Relaxed surfaces of W7Ta8Au6 (Fmmm)

Miller indices refer to the conventional cell with roughly a = 14.0 Å, b = 4.7 Å, c = 21.8 Å. A slab's termination, or an adsorbate's site, needn't be the most stable one. Unless it was free, the lattice is the bulk crystal's, which may come from another functional.

A (001) slab with H added as an adsorbate (Au12HTa16W14), relaxed in r2SCAN with the first 24 atoms held:
43
Lattice="2.3301 6.9905 0 -9.3203 0 0 0 0 24.2128" pbc="T T F"
Au -4.66 0 6.146
Au 0 0 6.146
Au -6.99 2.335 6.156
Au -2.33 2.335 6.156
Au -4.66 4.655 6.156
Au 0 4.655 6.156
Ta -6.99 0 7.772
Ta -2.33 0 7.772
Ta -4.66 2.318 7.777
Ta 0 2.318 7.777
Ta -6.99 4.673 7.777
Ta -2.33 4.673 7.777
W -4.66 0 9.276
W 0 0 9.276
W -6.99 2.313 9.26
W -2.33 2.313 9.26
W -4.66 4.678 9.26
W 0 4.678 9.26
W -6.99 0 10.856
W -2.33 0 10.856
Ta -4.66 2.329 10.856
Ta 0 2.329 10.856
Ta -6.99 4.662 10.856
Ta -2.33 4.662 10.856
W -9.312 0.006 12.447
W -2.331 2.315 12.444
W 0 4.682 12.447
W -2.337 6.987 12.434
W -6.989 2.303 12.464
W -4.659 4.676 12.46
Ta -2.334 -0.001 13.941
Ta -4.632 2.308 13.923
Ta -0.038 2.358 13.915
Ta -6.999 4.657 13.93
Ta -2.326 4.675 13.939
Ta -4.645 6.972 14.001
Au -0.073 0.017 15.522
Au -6.977 2.397 15.521
Au -2.308 2.318 15.572
Au -4.657 4.539 15.561
Au 0.031 4.654 15.572
Au -2.257 6.977 15.58
H -7.536 0.517 15.955

A (001) slab with H added as an adsorbate (Au12HTa16W14), relaxed in r2SCAN with the first 24 atoms held:
43
Lattice="2.3301 6.9905 0 -9.3203 0 0 0 0 24.2128" pbc="T T F"
Au -4.66 0 6.146
Au 0 0 6.146
Au -6.99 2.335 6.156
Au -2.33 2.335 6.156
Au -4.66 4.655 6.156
Au 0 4.655 6.156
Ta -6.99 0 7.772
Ta -2.33 0 7.772
Ta -4.66 2.318 7.777
Ta 0 2.318 7.777
Ta -6.99 4.673 7.777
Ta -2.33 4.673 7.777
W -4.66 0 9.276
W 0 0 9.276
W -6.99 2.313 9.26
W -2.33 2.313 9.26
W -4.66 4.678 9.26
W 0 4.678 9.26
W -6.99 0 10.856
W -2.33 0 10.856
Ta -4.66 2.329 10.856
Ta 0 2.329 10.856
Ta -6.99 4.662 10.856
Ta -2.33 4.662 10.856
W -0.001 0.007 12.435
W -2.327 2.31 12.447
W -0.003 4.68 12.447
W -2.329 6.984 12.435
W -6.987 2.315 12.458
W -4.663 4.675 12.458
Ta -6.99 0 13.948
Ta -2.33 0 13.945
Ta -4.612 2.267 13.922
Ta 0.006 2.32 13.943
Ta -7.039 4.724 13.922
Ta -2.336 4.671 13.943
Au -6.948 2.376 15.513
Au -4.702 4.614 15.513
Au 0.007 0.038 15.585
Au -2.298 2.334 15.571
Au -0.032 4.656 15.571
Au -2.337 6.952 15.585
H -5.825 3.495 16.444

A (001) slab with H added as an adsorbate (Au12HTa16W14), relaxed in r2SCAN with the first 24 atoms held:
43
Lattice="2.3301 6.9905 0 -9.3203 0 0 0 0 24.2128" pbc="T T F"
Au -4.66 0 6.146
Au 0 0 6.146
Au -6.99 2.335 6.156
Au -2.33 2.335 6.156
Au -4.66 4.655 6.156
Au 0 4.655 6.156
Ta -6.99 0 7.772
Ta -2.33 0 7.772
Ta -4.66 2.318 7.777
Ta 0 2.318 7.777
Ta -6.99 4.673 7.777
Ta -2.33 4.673 7.777
W -4.66 0 9.276
W 0 0 9.276
W -6.99 2.313 9.26
W -2.33 2.313 9.26
W -4.66 4.678 9.26
W 0 4.678 9.26
W -6.99 0 10.856
W -2.33 0 10.856
Ta -4.66 2.329 10.856
Ta 0 2.329 10.856
Ta -6.99 4.662 10.856
Ta -2.33 4.662 10.856
W -9.313 0.003 12.442
W -2.329 2.311 12.445
W -0.001 4.679 12.445
W -2.337 6.987 12.442
W -6.989 2.308 12.462
W -4.661 4.682 12.462
Ta -2.33 0 13.948
Ta -4.629 2.336 13.923
Ta -0.025 2.333 13.922
Ta -7.021 4.655 13.923
Ta -2.305 4.657 13.922
Ta -6.99 0 14.001
Au -0.078 0.01 15.542
Au -6.975 2.421 15.531
Au -4.675 4.569 15.531
Au -2.252 6.981 15.542
Au -2.327 2.33 15.573
Au -0.003 4.661 15.573
H -6.99 0 15.964
